Relaxed surfaces of Sm6WO12 (R-3)

Miller indices refer to the conventional cell with roughly a = 10.0 Å, c = 9.6 Å. A slab's termination, or an adsorbate's site, needn't be the most stable one. Unless it was free, the lattice is the bulk crystal's, which may come from another functional.

A (0001) slab (36 O, 18 Sm and 3 W atoms), relaxed in r2SCAN:
57
Lattice="9.9902 0 0 4.9951 8.6517 0 0 0 23.9362" pbc="T T F"
O 1.619 0.375 7.894
O 8.856 1.215 7.894
O 4.51 7.062 7.894
O 11.242 4.197 8.143
O 8.004 5.47 8.143
O 10.725 7.637 8.143
Sm 9.146 3.59 8.624
Sm 12.299 6.126 8.624
Sm 8.526 7.588 8.624
W 0 0 8.75
Sm 6.582 0.939 9.041
Sm 2.517 2.482 9.041
Sm 5.885 5.231 9.041
O 4.238 1.018 9.353
O 6.99 3.161 9.353
O 3.758 4.473 9.353
O 10.463 1.601 9.936
O 6.145 7.442 9.936
O 13.362 8.261 9.936
O 9.402 4.25 10.908
O 11.599 6.017 10.908
O 8.97 7.036 10.908
O 6.319 1.205 11.278
O 2.879 2.577 11.278
O 5.787 4.87 11.278
Sm 4.171 0.708 11.727
Sm 7.291 3.258 11.727
Sm 3.523 4.685 11.727
W 9.99 5.768 11.968
Sm 10.814 2.176 12.209
Sm 6.467 6.85 12.209
Sm 12.689 8.278 12.209
O 2.116 0.307 12.658
O 8.666 1.679 12.658
O 4.203 6.666 12.658
O 11.01 4.499 13.028
O 8.382 5.518 13.028
O 10.578 7.286 13.028
O 4.522 1.283 14
O 6.618 3.275 14
O 3.845 4.094 14
O 10.748 1.866 14.583
O 6.232 7.063 14.583
O 12.99 8.375 14.583
Sm 2.478 0.402 14.895
Sm 8.403 1.945 14.895
Sm 4.105 6.305 14.895
W 4.995 2.884 15.187
Sm 11.455 3.948 15.312
Sm 7.682 5.409 15.312
Sm 10.834 7.946 15.312
O 9.255 3.898 15.793
O 11.977 6.066 15.793
O 8.739 7.339 15.793
O 6.129 1.669 16.042
O 3.376 2.509 16.042
O 5.48 4.474 16.042

A (0001) slab with OH added as an adsorbate (1 H, 37 O, 18 Sm and 3 W atoms, net moment 1 μB), relaxed in r2SCAN with the first 29 atoms held:
59
Lattice="9.9902 0 0 4.9951 8.6517 0 0 0 23.9362" pbc="T T F"
O 1.619 0.375 6.644
O 8.856 1.215 6.644
O 4.51 7.062 6.644
O 11.242 4.197 6.893
O 8.004 5.47 6.893
O 10.725 7.637 6.893
Sm 9.146 3.59 7.374
Sm 12.298 6.126 7.374
Sm 8.526 7.588 7.374
W 0 0 7.5
Sm 6.582 0.939 7.791
Sm 2.517 2.482 7.791
Sm 5.885 5.231 7.791
O 4.238 1.018 8.103
O 6.99 3.161 8.103
O 3.758 4.473 8.103
O 10.463 1.601 8.686
O 6.145 7.442 8.686
O 13.362 8.261 8.686
O 9.402 4.25 9.658
O 11.599 6.017 9.658
O 8.97 7.036 9.658
O 6.319 1.205 10.028
O 2.879 2.577 10.028
O 5.787 4.87 10.028
Sm 4.171 0.708 10.477
Sm 7.291 3.258 10.477
Sm 3.523 4.685 10.477
W 9.99 5.768 10.718
Sm 10.801 2.202 10.92
Sm 6.524 6.841 10.914
Sm 12.655 8.234 10.93
O 2.079 0.315 11.426
O 4.238 6.704 11.415
O 8.668 1.613 11.5
O 11.071 4.548 11.748
O 10.501 7.328 11.739
O 8.412 5.446 11.765
O 4.485 1.289 12.797
O 6.59 3.283 12.762
O 3.856 4.18 12.785
O 10.864 2.06 13.199
O 6.353 6.922 13.187
O 12.806 8.283 13.284
Sm 2.245 0.324 13.724
Sm 4.246 6.452 13.682
Sm 8.629 1.799 13.784
W 5.015 2.951 13.949
Sm 11.565 4 13.995
Sm 7.716 5.314 14.047
Sm 10.617 8.194 13.99
O 11.969 6.273 14.424
O 9.336 3.847 14.551
O 8.681 7.325 14.572
O 6.116 1.721 14.834
O 3.381 2.608 14.809
O 5.518 4.532 14.822
O 0.045 0.054 14.954
H 0.049 0.025 15.915

A (0001) slab (36 O, 18 Sm and 3 W atoms), relaxed in HSE06+D4 with the first 29 atoms held:
57
Lattice="9.9902 0 0 4.9951 8.6517 0 0 0 23.9362" pbc="T T F"
O 1.619 0.375 6.644
O 8.856 1.215 6.644
O 4.51 7.062 6.644
O 11.242 4.197 6.893
O 8.004 5.47 6.893
O 10.725 7.637 6.893
Sm 9.146 3.59 7.374
Sm 12.299 6.126 7.374
Sm 8.526 7.588 7.374
W 0 0 7.5
Sm 6.582 0.939 7.791
Sm 2.517 2.482 7.791
Sm 5.885 5.231 7.791
O 4.238 1.018 8.103
O 6.99 3.161 8.103
O 3.758 4.473 8.103
O 10.463 1.601 8.686
O 6.145 7.442 8.686
O 13.362 8.261 8.686
O 9.402 4.25 9.658
O 11.599 6.017 9.658
O 8.97 7.036 9.658
O 6.319 1.205 10.028
O 2.879 2.577 10.028
O 5.787 4.87 10.028
Sm 4.171 0.708 10.477
Sm 7.291 3.258 10.477
Sm 3.523 4.685 10.477
W 9.99 5.768 10.718
Sm 10.817 2.17 10.94
Sm 6.461 6.851 10.94
Sm 12.692 8.282 10.94
O 2.114 0.302 11.387
O 8.672 1.68 11.387
O 4.199 6.67 11.387
O 10.998 4.5 11.762
O 8.388 5.529 11.762
O 10.584 7.275 11.762
O 4.512 1.288 12.722
O 6.619 3.264 12.722
O 3.854 4.1 12.722
O 10.754 1.868 13.307
O 6.231 7.057 13.307
O 12.986 8.379 13.307
Sm 2.476 0.401 13.61
Sm 8.405 1.944 13.61
Sm 4.104 6.307 13.61
W 4.995 2.884 13.904
Sm 11.447 3.949 14.025
Sm 7.687 5.416 14.025
Sm 10.837 7.939 14.025
O 9.252 3.899 14.494
O 11.978 6.063 14.494
O 8.741 7.342 14.494
O 6.119 1.672 14.748
O 3.383 2.517 14.748
O 5.483 4.463 14.748

A (0001) slab with OH added as an adsorbate (1 H, 37 O, 18 Sm and 3 W atoms, net moment 1 μB), relaxed in HSE06+D4 with the first 29 atoms held:
59
Lattice="9.9902 0 0 4.9951 8.6517 0 0 0 23.9362" pbc="T T F"
O 1.619 0.375 6.644
O 8.856 1.215 6.644
O 4.51 7.062 6.644
O 11.242 4.197 6.893
O 8.004 5.47 6.893
O 10.725 7.637 6.893
Sm 9.146 3.59 7.374
Sm 12.298 6.126 7.374
Sm 8.526 7.588 7.374
W 0 0 7.5
Sm 6.582 0.939 7.791
Sm 2.517 2.482 7.791
Sm 5.885 5.231 7.791
O 4.238 1.018 8.103
O 6.99 3.161 8.103
O 3.758 4.473 8.103
O 10.463 1.601 8.686
O 6.145 7.442 8.686
O 13.362 8.261 8.686
O 9.402 4.25 9.658
O 11.599 6.017 9.658
O 8.97 7.036 9.658
O 6.319 1.205 10.028
O 2.879 2.577 10.028
O 5.787 4.87 10.028
Sm 4.171 0.708 10.477
Sm 7.291 3.258 10.477
Sm 3.523 4.685 10.477
W 9.99 5.768 10.718
Sm 10.805 2.19 10.898
Sm 6.523 6.837 10.889
Sm 12.656 8.239 10.922
O 2.079 0.304 11.4
O 4.238 6.711 11.388
O 8.674 1.619 11.483
O 11.064 4.549 11.735
O 8.42 5.448 11.749
O 10.5 7.315 11.728
O 6.55 3.289 12.715
O 4.477 1.293 12.772
O 3.837 4.206 12.769
O 10.875 2.047 13.168
O 6.35 6.911 13.155
O 12.785 8.253 13.263
Sm 4.254 6.46 13.638
Sm 2.241 0.3 13.68
Sm 8.654 1.776 13.742
W 5.013 2.968 13.918
Sm 11.559 3.977 13.944
Sm 7.732 5.318 14.01
Sm 10.608 8.232 13.951
O 9.338 3.84 14.49
O 11.974 6.306 14.475
O 8.687 7.325 14.517
O 6.099 1.743 14.795
O 3.388 2.63 14.766
O 5.523 4.532 14.781
O 0.052 0.048 14.909
H 0.046 0.015 15.866
